Relaxed point defects in Ba3CoC3N3 (P63/m)

Each is one defect in a periodic cell, named by the atoms that it adds and removes. Nearby atoms may have rearranged, and its site needn't be the most stable one. Unless it was free, the lattice is the bulk crystal's, which may come from another functional.

One Co vacancy (Ba18C18Co5N18, charge +3), relaxed in r2SCAN:
59
Lattice="9.0693 0 -5.7751 -4.5346 7.8542 -5.7751 4.5346 7.8542 5.7751" pbc="T T T"
Ba 6.491 5.477 -7.337
N 7.481 2.375 -7.22
N 3.441 5.415 -7.224
Ba 1.444 7.313 -7.232
N 7.325 8.076 -7.201
N 2.974 10.271 -7.237
N 7.78 13.155 -7.222
Ba 5.663 10.786 -7.097
C 0.641 3.618 -4.355
Ba 3.357 4.804 -4.358
N 6.179 5.246 -4.359
C -1.73 5.49 -4.357
N -2.955 5.681 -4.359
C 1.08 6.602 -4.361
N 1.86 7.565 -4.364
Ba 6.732 2.381 -4.329
C 9.456 3.147 -4.341
Co -0.005 5.238 -4.338
C 7.199 5.839 -4.285
Ba -1.294 8.359 -4.348
Ba 7.735 8.653 -4.322
Ba 2.598 10.231 -4.327
N 5.675 10.348 -4.307
C 5.229 11.505 -4.306
Ba 7.97 12.827 -4.332
Co 4.536 13.094 -4.327
C 2.811 13.289 -4.305
C 5.567 14.491 -4.316
Ba 1.084 2.908 -1.556
Ba 1.479 7.351 -1.556
C 3.462 1.215 -1.463
Co 4.532 2.597 -1.454
C 3.814 4.186 -1.455
N 7.383 8.009 -1.465
C 1.758 10.243 -1.462
C 10.783 10.325 -1.458
Co 0.025 10.476 -1.452
Ba 5.612 10.797 -1.45
C 8.382 12.101 -1.456
Ba 2.001 13.304 -1.451
N 2.658 0.277 -1.45
C 6.273 2.454 -1.433
N 3.295 5.31 -1.444
C -1.003 9.069 -1.447
C 8.05 9.051 -1.434
N 2.971 10.002 -1.447
Co 9.047 10.486 -1.443
C -0.718 12.057 -1.428
Ba 6.509 5.425 -1.313
Ba 10.514 7.361 -1.337
C 1.649 6.641 1.435
N 1.368 7.789 1.443
Ba 7.582 8.346 1.44
N 5.635 10.321 1.421
Ba 2.469 10.4 1.414
N 1.498 2.749 1.466
Ba 3.653 4.647 1.465
N 6.121 5.629 1.467
N 10.878 7.603 1.454

One interstitial Ba atom (Ba37C36Co12N36, charge +2), relaxed in r2SCAN:
121
Lattice="9.0693 0 -11.5501 -4.5346 7.8542 -11.5501 4.5346 7.8542 11.5501" pbc="T T T"
C 7.324 5.466 -15.889
N 6.099 5.646 -15.886
C 1.073 6.638 -15.888
N 1.847 7.603 -15.886
N 5.665 10.317 -15.885
C 5.209 11.468 -15.887
C 3.909 4.185 -12.982
N 3.421 5.324 -12.982
Ba 6.549 5.475 -13.013
Ba 1.472 7.297 -13.01
N 7.284 8.152 -12.98
C 8.023 9.146 -12.981
N 2.899 10.084 -12.981
C 1.669 10.229 -12.98
Ba 5.58 10.789 -13.009
N 7.533 1.957 -12.894
C 6.327 2.268 -12.948
N -2.078 8.206 -12.894
C -1.202 9.092 -12.948
C 8.477 12.202 -12.948
N 8.149 13.404 -12.892
Ba 3.424 4.914 -10.096
Co 9.069 5.156 -10.133
Co -0.07 5.28 -10.131
C 7.344 5.434 -10.119
N 6.118 5.62 -10.109
C 1.035 6.634 -10.118
N 1.814 7.599 -10.108
Ba 7.64 8.368 -10.095
Ba 2.543 10.289 -10.098
N 5.67 10.342 -10.109
C 5.223 11.499 -10.119
Co 4.605 13.134 -10.132
Ba 6.832 2.549 -10.037
Ba -1.21 8.516 -10.038
Ba 7.978 12.498 -10.038
N 7.473 2.226 -7.195
C 6.246 2.393 -7.184
Co 4.517 2.612 -7.225
Ba 10.128 2.946 -7.231
Ba 1.078 2.98 -7.228
C 3.848 4.225 -7.231
N 3.391 5.377 -7.229
Ba 6.554 5.433 -7.2
Ba -2.517 5.46 -7.233
Ba 1.433 7.315 -7.2
Ba 10.485 7.301 -7.229
N -1.82 8.126 -7.195
N 7.246 8.102 -7.23
C -1.055 9.1 -7.185
C 8.017 9.072 -7.231
N 2.962 10.084 -7.228
C 1.735 10.263 -7.23
Co 0.003 10.486 -7.226
Co 9.079 10.458 -7.226
Ba 5.622 10.814 -7.201
C 8.407 12.068 -7.186
N 7.941 13.214 -7.197
Ba 2.039 13.282 -7.231
Ba 5.991 15.156 -7.232
N 1.127 2.496 -4.356
C 0.66 3.643 -4.367
Ba 3.449 4.895 -4.353
C 10.123 6.61 -4.368
N 10.888 7.584 -4.358
Ba 7.637 8.394 -4.352
Ba 2.515 10.277 -4.351
C 2.821 13.317 -4.369
N 1.594 13.484 -4.359
Ba 3.077 0.554 -4.322
Ba 7.029 2.429 -4.322
Co 9.065 5.224 -4.326
Co -0.011 5.252 -4.328
C 7.333 5.447 -4.323
N 6.106 5.626 -4.325
C 1.051 6.638 -4.322
N 1.822 7.609 -4.323
Ba -1.417 8.409 -4.323
Ba 11.582 10.248 -4.32
N 5.677 10.333 -4.323
C 5.22 11.485 -4.322
Ba 7.99 12.729 -4.325
Ba -1.063 12.764 -4.321
Co 4.551 13.098 -4.328
Ba 1.09 3.21 -1.514
Ba 6.526 5.421 -1.457
Ba 10.277 7.194 -1.517
Ba 1.428 7.345 -1.456
Ba 5.643 10.795 -1.456
Ba 2.236 13.159 -1.515
Co 4.462 2.576 -1.419
C 3.843 4.211 -1.434
N 3.397 5.368 -1.445
N 7.254 8.112 -1.444
C 8.032 9.077 -1.434
N 2.949 10.089 -1.444
C 1.723 10.276 -1.434
Co 9.139 10.431 -1.419
Co -0.002 10.554 -1.422
Ba -0.001 0.003 -0.001
N 0.919 2.306 1.34
N 11.145 7.504 1.342
N 1.535 13.753 1.34
C 0.591 3.508 1.396
C 7.399 5.479 1.428
N 6.169 5.625 1.428
C 1.046 6.563 1.428
C 10.269 6.618 1.396
N 1.785 7.557 1.427
N 5.648 10.386 1.429
C 5.159 11.524 1.429
C 2.741 13.441 1.394
Ba 3.487 4.923 1.457
Ba 7.596 8.414 1.457
Ba 2.517 10.235 1.46
C 3.859 4.243 4.334
N 3.404 5.393 4.332
N 7.222 8.107 4.333
C 7.996 9.073 4.335
N 2.969 10.065 4.334
C 1.744 10.245 4.336
